Relaxed structures from a DFT study of Co on Ir's site at the top of the slip by 1/6[11-2] on (111) in Ir (Fm-3m)

They can include metastable forms and reference structures, such as a clean host or a free molecule. Learned potentials proposed many of the starting structures, and made any amorphous part.

A guest at one site (CoIr119, net moment 2.5 μB), relaxed in r2SCAN with the slip held:
120
Lattice="8.1569 -4.7094 0 0 9.4187 0 -0.571 1.2401 22.2693" pbc="T T T"
Ir 5.439 -1.567 1.08
Ir 1.369 0.79 1.09
Ir 4.069 0.791 1.09
Ir 6.795 0.782 1.08
Ir 0.008 3.135 1.084
Ir 2.719 3.13 1.09
Ir 5.431 3.135 1.085
Ir 1.363 5.494 1.08
Ir 4.075 5.494 1.08
Ir 6.799 5.492 1.08
Ir -0.001 7.852 1.08
Ir 2.719 7.857 1.085
Ir 4.068 -0.767 3.295
Ir 6.797 -0.785 3.295
Ir 0.02 1.57 3.295
Co 2.719 1.57 3.296
Ir 5.418 1.57 3.295
Ir 1.37 3.906 3.295
Ir 4.068 3.906 3.295
Ir 6.798 3.925 3.295
Ir 0 6.279 3.296
Ir 2.719 6.279 3.295
Ir 5.438 6.279 3.295
Ir 1.37 8.652 3.295
Ir 6.8 -2.352 5.512
Ir 2.719 0.009 5.503
Ir 5.43 0.004 5.508
Ir 4.069 2.349 5.502
Ir 1.368 2.35 5.503
Ir 6.796 2.357 5.512
Ir -0.001 4.707 5.512
Ir 2.719 4.701 5.507
Ir 5.439 4.707 5.513
Ir 1.363 7.065 5.512
Ir 4.076 7.064 5.512
Ir 0.007 9.423 5.508
Ir 5.435 -1.569 7.729
Ir 1.362 0.786 7.729
Ir 4.076 0.785 7.728
Ir 6.795 0.788 7.729
Ir -0.001 3.139 7.732
Ir 2.718 3.137 7.728
Ir 5.439 3.14 7.731
Ir 1.358 5.491 7.729
Ir 4.079 5.491 7.729
Ir 6.8 5.497 7.73
Ir 0.004 7.85 7.729
Ir 2.718 7.849 7.732
Ir 4.08 -0.785 9.938
Ir 6.8 -0.787 9.93
Ir 0 1.569 9.938
Ir 2.719 1.57 9.933
Ir 5.437 1.569 9.937
Ir 1.361 3.925 9.937
Ir 4.077 3.923 9.937
Ir 6.795 3.924 9.929
Ir 0 6.279 9.936
Ir 2.719 6.282 9.93
Ir 5.438 6.28 9.936
Ir 1.359 8.634 9.938
Ir 4.867 -1.9 12.26
Ir 7.586 -1.9 12.26
Ir 0.788 0.455 12.261
Ir 3.508 0.455 12.261
Ir 6.227 0.455 12.261
Ir 2.148 2.809 12.261
Ir 4.868 2.81 12.26
Ir 7.586 2.81 12.259
Ir 0.788 5.165 12.26
Ir 3.508 5.165 12.259
Ir 6.226 5.164 12.26
Ir 2.147 7.52 12.261
Ir 7.585 -3.469 14.467
Ir 3.507 -1.115 14.467
Ir 6.227 -1.115 14.466
Ir 2.148 1.241 14.466
Ir 4.867 1.241 14.468
Ir 7.586 1.24 14.468
Ir 0.789 3.595 14.465
Ir 3.507 3.595 14.465
Ir 6.227 3.595 14.467
Ir 2.148 5.949 14.466
Ir 4.868 5.95 14.468
Ir 0.788 8.304 14.467
Ir 6.227 -2.684 16.686
Ir 2.148 -0.33 16.685
Ir 4.867 -0.329 16.685
Ir 7.585 -0.329 16.685
Ir 0.789 2.025 16.685
Ir 3.507 2.025 16.684
Ir 6.226 2.025 16.686
Ir 2.148 4.38 16.684
Ir 4.867 4.38 16.685
Ir 7.586 4.38 16.685
Ir 0.789 6.735 16.685
Ir 3.507 6.734 16.685
Ir 4.867 -1.9 18.907
Ir 7.586 -1.899 18.906
Ir 0.789 0.455 18.906
Ir 3.507 0.455 18.906
Ir 6.224 0.457 18.913
Ir 2.148 2.81 18.91
Ir 4.867 2.811 18.906
Ir 7.586 2.81 18.907
Ir 0.788 5.164 18.906
Ir 3.508 5.164 18.906
Ir 6.229 5.166 18.913
Ir 2.148 7.517 18.913
Ir 7.586 -3.47 21.126
Ir 3.508 -1.111 21.129
Ir 6.229 -1.118 21.129
Ir 2.148 1.242 21.13
Ir 4.867 1.24 21.126
Ir 7.589 1.24 21.129
Ir 0.79 3.594 21.13
Ir 3.506 3.594 21.13
Ir 6.224 3.592 21.129
Ir 2.148 5.949 21.126
Ir 4.864 5.949 21.129
Ir 0.787 8.308 21.13

A guest at one site (CoIr119, net moment 2.3 μB), relaxed in r2SCAN with the slip held:
120
Lattice="8.1569 -4.7094 0 0 9.4187 0 -0.571 1.2401 22.2693" pbc="T T T"
Ir 5.438 -1.57 1.077
Ir 1.36 0.785 1.076
Ir 4.078 0.785 1.076
Ir 6.797 0.785 1.078
Ir -0.001 3.14 1.078
Ir 2.719 3.139 1.077
Ir 5.439 3.14 1.079
Ir 1.359 5.495 1.077
Ir 4.079 5.494 1.077
Ir 6.797 5.494 1.077
Ir 0 7.849 1.077
Ir 2.719 7.848 1.079
Ir 4.078 -0.785 3.297
Ir 6.795 -0.784 3.304
Ir 0.001 1.571 3.296
Ir 2.719 1.57 3.302
Ir 5.437 1.571 3.297
Ir 1.36 3.924 3.297
Ir 4.079 3.924 3.297
Ir 6.8 3.925 3.304
Ir -0.001 6.279 3.298
Ir 2.719 6.277 3.304
Ir 5.438 6.278 3.297
Ir 1.36 8.634 3.296
Ir 6.799 -2.358 5.522
Ir 2.719 0.001 5.523
Ir 5.44 0 5.518
Ir 1.36 2.355 5.523
Ir 4.078 2.354 5.524
Ir 6.795 2.353 5.525
Ir 0.003 4.71 5.522
Ir 2.72 4.711 5.518
Ir 5.436 4.709 5.525
Ir 1.358 7.067 5.522
Ir 4.08 7.066 5.522
Ir -0.004 9.416 5.513
Ir 5.439 -1.568 7.738
Ir 1.369 0.791 7.739
Ir 6.794 0.784 7.742
Ir 0.008 3.137 7.743
Ir 5.428 3.134 7.749
Ir 1.363 5.495 7.738
Ir 4.076 5.492 7.742
Ir 6.804 5.492 7.742
Ir 0.002 7.855 7.742
Ir 2.72 7.857 7.743
Ir 4.065 0.792 7.756
Ir 2.717 3.125 7.756
Ir 4.07 -0.787 9.931
Ir 6.795 -0.787 9.939
Ir 0.029 1.573 9.936
Co 2.725 1.574 9.939
Ir 5.414 1.567 9.947
Ir 1.353 3.918 9.931
Ir 4.064 3.905 9.947
Ir 6.798 3.924 9.945
Ir 0 6.283 9.941
Ir 2.716 6.278 9.938
Ir 5.442 6.279 9.941
Ir 1.377 8.658 9.937
Ir 0.795 0.459 12.246
Ir 3.508 0.46 12.236
Ir 2.153 2.808 12.236
Ir 4.864 -1.898 12.256
Ir 7.585 -1.899 12.256
Ir 6.225 0.455 12.258
Ir 4.861 2.806 12.256
Ir 7.584 2.812 12.261
Ir 0.789 5.16 12.257
Ir 3.507 5.165 12.257
Ir 6.227 5.162 12.262
Ir 2.147 7.519 12.256
Ir 2.149 1.241 14.448
Ir 7.587 -3.468 14.46
Ir 3.506 -1.112 14.459
Ir 6.225 -1.115 14.462
Ir 4.866 1.241 14.462
Ir 7.585 1.24 14.462
Ir 0.791 3.593 14.461
Ir 3.506 3.592 14.461
Ir 6.227 3.595 14.463
Ir 2.147 5.949 14.461
Ir 4.867 5.949 14.462
Ir 0.79 8.306 14.46
Ir 6.226 -2.685 16.68
Ir 2.147 -0.328 16.679
Ir 4.867 -0.33 16.68
Ir 7.588 -0.332 16.675
Ir 0.789 2.024 16.68
Ir 3.507 2.025 16.679
Ir 6.225 2.025 16.68
Ir 2.148 4.379 16.681
Ir 4.867 4.38 16.679
Ir 7.586 4.38 16.681
Ir 0.788 6.734 16.679
Ir 3.506 6.738 16.674
Ir 4.867 -1.9 18.902
Ir 7.586 -1.899 18.902
Ir 0.789 0.455 18.903
Ir 3.508 0.455 18.903
Ir 6.227 0.455 18.904
Ir 2.148 2.81 18.903
Ir 4.867 2.81 18.901
Ir 7.586 2.81 18.902
Ir 0.788 5.165 18.902
Ir 3.507 5.165 18.902
Ir 6.225 5.165 18.904
Ir 2.148 7.52 18.903
Ir 7.586 -3.469 21.124
Ir 3.508 -1.115 21.125
Ir 6.227 -1.115 21.124
Ir 2.148 1.24 21.124
Ir 4.866 1.241 21.126
Ir 7.586 1.24 21.124
Ir 0.789 3.595 21.123
Ir 3.507 3.594 21.124
Ir 6.225 3.594 21.125
Ir 2.148 5.95 21.124
Ir 4.867 5.95 21.125
Ir 0.789 8.304 21.125

A guest at one site (CoIr119, net moment 2.8 μB), relaxed in r2SCAN with the slip held:
120
Lattice="8.1569 -4.7094 0 0 9.4187 0 -0.571 1.2401 22.2693" pbc="T T T"
Ir 5.434 -1.568 1.084
Ir 1.36 0.785 1.08
Ir 4.079 0.786 1.076
Ir 6.798 0.785 1.078
Ir 0 3.14 1.076
Ir 2.72 3.139 1.077
Ir 5.441 3.141 1.085
Ir 1.359 5.491 1.084
Ir 4.078 5.494 1.078
Ir 6.797 5.495 1.076
Ir 0 7.848 1.076
Ir 2.719 7.848 1.077
Ir 4.078 -0.785 3.298
Ir 6.801 -0.786 3.3
Ir 0.002 1.569 3.3
Ir 2.717 1.568 3.301
Ir 5.435 1.567 3.3
Ir 1.36 3.924 3.298
Ir 4.075 3.924 3.301
Ir 6.797 3.924 3.297
Ir -0.001 6.282 3.3
Ir 2.72 6.282 3.3
Ir 5.44 6.277 3.299
Ir 1.36 8.636 3.299
Ir 6.804 -2.358 5.526
Ir 2.71 0.005 5.532
Ir 5.437 -0.003 5.522
Ir 1.36 2.346 5.532
Ir 4.072 2.351 5.527
Ir 6.797 2.356 5.523
Ir 0.003 4.71 5.522
Ir 2.716 4.71 5.522
Ir 5.439 4.708 5.523
Ir 1.36 7.071 5.526
Ir 4.08 7.067 5.522
Ir 0.006 9.422 5.527
Ir 5.438 -1.57 7.737
Co 1.357 0.784 7.736
Ir 4.056 0.785 7.735
Ir 6.797 0.784 7.734
Ir 0.013 3.121 7.735
Ir 2.707 3.119 7.736
Ir 5.439 3.14 7.735
Ir 1.36 5.494 7.737
Ir 4.078 5.494 7.734
Ir 6.819 5.494 7.734
Ir 0.012 7.868 7.735
Ir 2.709 7.869 7.736
Ir 4.07 -0.78 9.931
Ir 6.795 -0.788 9.934
Ir 0.014 1.562 9.92
Ir 2.709 1.565 9.921
Ir 5.437 1.573 9.936
Ir 1.359 3.915 9.93
Ir 4.081 3.922 9.937
Ir 6.805 3.929 9.93
Ir 0 6.279 9.936
Ir 2.715 6.279 9.934
Ir 5.439 6.28 9.935
Ir 1.361 8.65 9.92
Ir 0.792 0.458 12.249
Ir 4.866 -1.898 12.257
Ir 7.586 -1.903 12.255
Ir 3.508 0.454 12.259
Ir 6.226 0.457 12.258
Ir 2.147 2.811 12.259
Ir 4.865 2.809 12.261
Ir 7.586 2.81 12.257
Ir 0.789 5.164 12.257
Ir 3.508 5.163 12.259
Ir 6.227 5.165 12.256
Ir 2.145 7.521 12.254
Ir 7.586 -3.47 14.463
Ir 3.507 -1.115 14.463
Ir 6.228 -1.115 14.461
Ir 2.147 1.24 14.463
Ir 4.867 1.24 14.465
Ir 7.586 1.24 14.463
Ir 0.788 3.594 14.463
Ir 3.508 3.595 14.465
Ir 6.228 3.596 14.465
Ir 4.867 5.949 14.463
Ir 2.149 5.951 14.46
Ir 0.787 8.304 14.462
Ir 6.226 -2.684 16.68
Ir 2.148 -0.33 16.682
Ir 4.866 -0.33 16.682
Ir 7.587 -0.33 16.679
Ir 0.789 2.024 16.682
Ir 3.508 2.025 16.68
Ir 6.227 2.024 16.682
Ir 2.147 4.379 16.68
Ir 4.867 4.381 16.683
Ir 7.586 4.379 16.681
Ir 0.788 6.735 16.682
Ir 3.507 6.735 16.679
Ir 4.867 -1.9 18.905
Ir 7.586 -1.899 18.903
Ir 0.788 0.456 18.904
Ir 3.507 0.456 18.906
Ir 6.226 0.456 18.906
Ir 2.147 2.809 18.903
Ir 4.867 2.81 18.905
Ir 7.586 2.81 18.906
Ir 0.788 5.165 18.905
Ir 3.507 5.165 18.906
Ir 6.226 5.165 18.905
Ir 2.148 7.519 18.905
Ir 7.586 -3.469 21.126
Ir 3.508 -1.115 21.126
Ir 6.226 -1.114 21.126
Ir 2.148 1.241 21.126
Ir 4.867 1.24 21.127
Ir 7.586 1.24 21.126
Ir 0.789 3.595 21.126
Ir 3.508 3.595 21.127
Ir 6.226 3.595 21.126
Ir 2.148 5.949 21.126
Ir 4.867 5.949 21.126
Ir 0.789 8.303 21.126

A guest at one site (CoIr119, net moment 2.4 μB), relaxed in r2SCAN with the slip held:
120
Lattice="8.1569 -4.7094 0 0 9.4187 0 -0.571 1.2401 22.2693" pbc="T T T"
Ir 5.44 -1.572 1.08
Ir 1.36 0.787 1.08
Ir 4.078 0.785 1.077
Ir 6.801 0.784 1.08
Ir 0.001 3.139 1.08
Ir 2.718 3.139 1.08
Ir 5.436 3.137 1.079
Ir 1.36 5.494 1.077
Ir 4.075 5.493 1.08
Ir 6.798 5.494 1.079
Ir -0.001 7.852 1.08
Ir 2.72 7.852 1.08
Ir 4.08 -0.782 3.3
Ir 6.804 -0.789 3.304
Ir 0.01 1.575 3.31
Ir 2.71 1.575 3.309
Ir 5.436 1.567 3.3
Ir 1.36 3.915 3.309
Ir 4.072 3.92 3.304
Ir 6.796 3.927 3.3
Ir 0.003 6.279 3.301
Ir 2.716 6.279 3.3
Ir 5.439 6.276 3.3
Ir 1.359 8.641 3.304
Ir 6.818 -2.355 5.516
Ir 2.709 0.018 5.516
Ir 5.439 0 5.517
Co 1.358 2.354 5.516
Ir 4.057 2.355 5.517
Ir 6.797 2.355 5.518
Ir 0.01 4.691 5.516
Ir 2.708 4.691 5.516
Ir 5.437 4.709 5.517
Ir 1.36 7.064 5.517
Ir 4.08 7.065 5.517
Ir 0.011 9.437 5.517
Ir 5.44 -1.567 7.73
Ir 1.358 0.797 7.719
Ir 4.072 0.787 7.725
Ir 6.796 0.782 7.729
Ir 0.01 3.132 7.719
Ir 2.71 3.135 7.718
Ir 5.435 3.142 7.729
Ir 1.359 5.488 7.724
Ir 4.079 5.491 7.729
Ir 6.804 5.498 7.725
Ir 0.004 7.85 7.73
Ir 2.716 7.849 7.729
Ir 4.076 -0.785 9.934
Ir 6.803 -0.783 9.936
Ir -0.002 1.569 9.935
Ir 2.718 1.57 9.935
Ir 5.437 1.572 9.933
Ir 1.359 3.922 9.935
Ir 4.072 3.921 9.934
Ir 6.798 3.925 9.934
Ir -0.001 6.277 9.934
Ir 2.721 6.277 9.933
Ir 5.439 6.279 9.935
Ir 1.365 8.638 9.936
Ir 4.867 -1.9 12.259
Ir 7.586 -1.899 12.261
Ir 0.789 0.455 12.261
Ir 3.508 0.455 12.26
Ir 6.226 0.452 12.253
Ir 2.147 2.81 12.258
Ir 4.868 2.811 12.258
Ir 7.585 2.81 12.259
Ir 0.79 5.165 12.26
Ir 3.508 5.165 12.258
Ir 6.227 5.165 12.258
Ir 2.145 7.521 12.253
Ir 7.585 -3.47 14.465
Ir 3.507 -1.115 14.463
Ir 6.226 -1.115 14.465
Ir 2.149 1.24 14.465
Ir 4.867 1.241 14.465
Ir 7.585 1.24 14.463
Ir 0.789 3.596 14.466
Ir 3.508 3.595 14.464
Ir 6.226 3.595 14.465
Ir 2.148 5.949 14.464
Ir 4.866 5.95 14.466
Ir 0.789 8.304 14.466
Ir 6.227 -2.684 16.684
Ir 2.148 -0.33 16.684
Ir 4.867 -0.33 16.683
Ir 7.587 -0.33 16.682
Ir 0.788 2.025 16.682
Ir 3.507 2.026 16.684
Ir 6.227 2.025 16.684
Ir 2.148 4.379 16.683
Ir 4.867 4.379 16.684
Ir 7.586 4.379 16.684
Ir 0.788 6.734 16.683
Ir 3.507 6.735 16.683
Ir 4.867 -1.9 18.907
Ir 7.586 -1.899 18.906
Ir 0.789 0.455 18.907
Ir 3.508 0.455 18.907
Ir 6.226 0.456 18.906
Ir 2.148 2.81 18.905
Ir 4.867 2.81 18.907
Ir 7.586 2.81 18.907
Ir 0.788 5.164 18.907
Ir 3.508 5.165 18.907
Ir 6.226 5.164 18.906
Ir 2.148 7.519 18.906
Ir 7.586 -3.47 21.126
Ir 3.507 -1.115 21.127
Ir 6.227 -1.114 21.126
Ir 2.148 1.24 21.125
Ir 4.864 1.242 21.133
Ir 7.586 1.24 21.125
Ir 0.789 3.595 21.129
Ir 3.507 3.595 21.126
Ir 6.226 3.595 21.128
Ir 2.148 5.949 21.126
Ir 4.87 5.951 21.133
Ir 0.789 8.302 21.133

A guest at one site (CoIr119, net moment 2.5 μB), relaxed in r2SCAN with the slip held:
120
Lattice="8.1569 -4.7094 0 0 9.4187 0 -0.571 1.2401 22.2693" pbc="T T T"
Ir 5.438 -1.57 1.076
Co 1.36 0.785 1.076
Ir 4.058 0.785 1.075
Ir 6.797 0.784 1.075
Ir 0.01 3.122 1.075
Ir 2.708 3.121 1.075
Ir 5.438 3.14 1.076
Ir 1.36 5.494 1.075
Ir 4.079 5.494 1.075
Ir 6.818 5.494 1.076
Ir 0.01 7.868 1.076
Ir 2.709 7.866 1.076
Ir 4.071 -0.781 3.286
Ir 6.796 -0.788 3.29
Ir 0.009 1.564 3.281
Ir 2.711 1.565 3.282
Ir 5.436 1.572 3.29
Ir 1.359 3.916 3.286
Ir 4.079 3.922 3.291
Ir 6.805 3.929 3.286
Ir 0.003 6.28 3.29
Ir 2.716 6.279 3.29
Ir 5.44 6.282 3.29
Ir 1.359 8.644 3.28
Ir 6.797 -2.355 5.515
Ir 2.718 0.001 5.512
Ir 5.436 0.002 5.513
Ir 1.359 2.353 5.512
Ir 4.078 2.355 5.516
Ir 6.8 2.355 5.513
Ir -0.001 4.706 5.512
Ir 2.72 4.706 5.513
Ir 5.44 4.712 5.512
Ir 1.359 7.064 5.515
Ir 4.075 7.065 5.512
Ir 0.002 9.42 5.512
Ir 5.44 -1.571 7.726
Ir 1.359 0.785 7.728
Ir 4.079 0.784 7.733
Ir 6.797 0.785 7.731
Ir 0 3.139 7.732
Ir 2.719 3.14 7.733
Ir 5.435 3.138 7.725
Ir 1.36 5.497 7.726
Ir 4.078 5.494 7.731
Ir 6.797 5.494 7.732
Ir -0.001 7.849 7.732
Ir 2.719 7.849 7.733
Ir 4.078 -0.786 9.938
Ir 6.797 -0.785 9.936
Ir 0.001 1.57 9.937
Ir 2.719 1.569 9.936
Ir 5.438 1.57 9.937
Ir 1.358 3.925 9.936
Ir 4.079 3.924 9.938
Ir 6.798 3.925 9.936
Ir 0.001 6.279 9.937
Ir 2.719 6.279 9.936
Ir 5.438 6.279 9.936
Ir 1.359 8.635 9.936
Ir 4.867 -1.9 12.261
Ir 7.586 -1.9 12.26
Ir 0.788 0.456 12.261
Ir 3.507 0.456 12.264
Ir 6.227 0.456 12.262
Ir 2.149 2.81 12.262
Ir 4.866 2.81 12.262
Ir 7.586 2.81 12.262
Ir 0.788 5.164 12.262
Ir 3.507 5.164 12.262
Ir 6.226 5.165 12.262
Ir 2.148 7.52 12.262
Ir 7.586 -3.469 14.467
Ir 3.508 -1.115 14.469
Ir 6.225 -1.114 14.468
Ir 2.148 1.241 14.468
Ir 4.867 1.24 14.469
Ir 7.586 1.24 14.469
Ir 0.789 3.594 14.468
Ir 3.509 3.596 14.47
Ir 6.227 3.595 14.468
Ir 2.148 5.949 14.468
Ir 4.867 5.949 14.468
Ir 0.788 8.303 14.468
Ir 6.227 -2.684 16.684
Ir 2.147 -0.33 16.684
Ir 4.864 -0.328 16.692
Ir 7.586 -0.33 16.684
Ir 0.789 2.025 16.688
Ir 3.507 2.026 16.684
Ir 6.226 2.025 16.686
Ir 2.148 4.379 16.684
Ir 4.869 4.381 16.692
Ir 7.586 4.379 16.684
Ir 0.789 6.732 16.692
Ir 3.507 6.734 16.685
Ir 4.869 -1.902 18.91
Ir 7.587 -1.9 18.91
Ir 0.788 0.457 18.91
Ir 3.508 0.455 18.906
Ir 6.23 0.455 18.91
Ir 2.146 2.809 18.91
Ir 4.865 2.807 18.91
Ir 7.585 2.813 18.91
Ir 0.788 5.165 18.907
Ir 3.504 5.164 18.91
Ir 6.226 5.164 18.906
Ir 2.149 7.523 18.91
Ir 7.595 -3.465 21.139
Ir 3.508 -1.112 21.129
Ir 6.234 -1.119 21.134
Ir 2.139 1.246 21.139
Ir 4.865 1.238 21.129
Ir 7.589 1.24 21.13
Ir 0.789 3.584 21.14
Ir 3.5 3.591 21.134
Ir 6.225 3.598 21.129
Ir 2.145 5.949 21.129
Ir 4.869 5.947 21.129
Ir 0.788 8.313 21.134
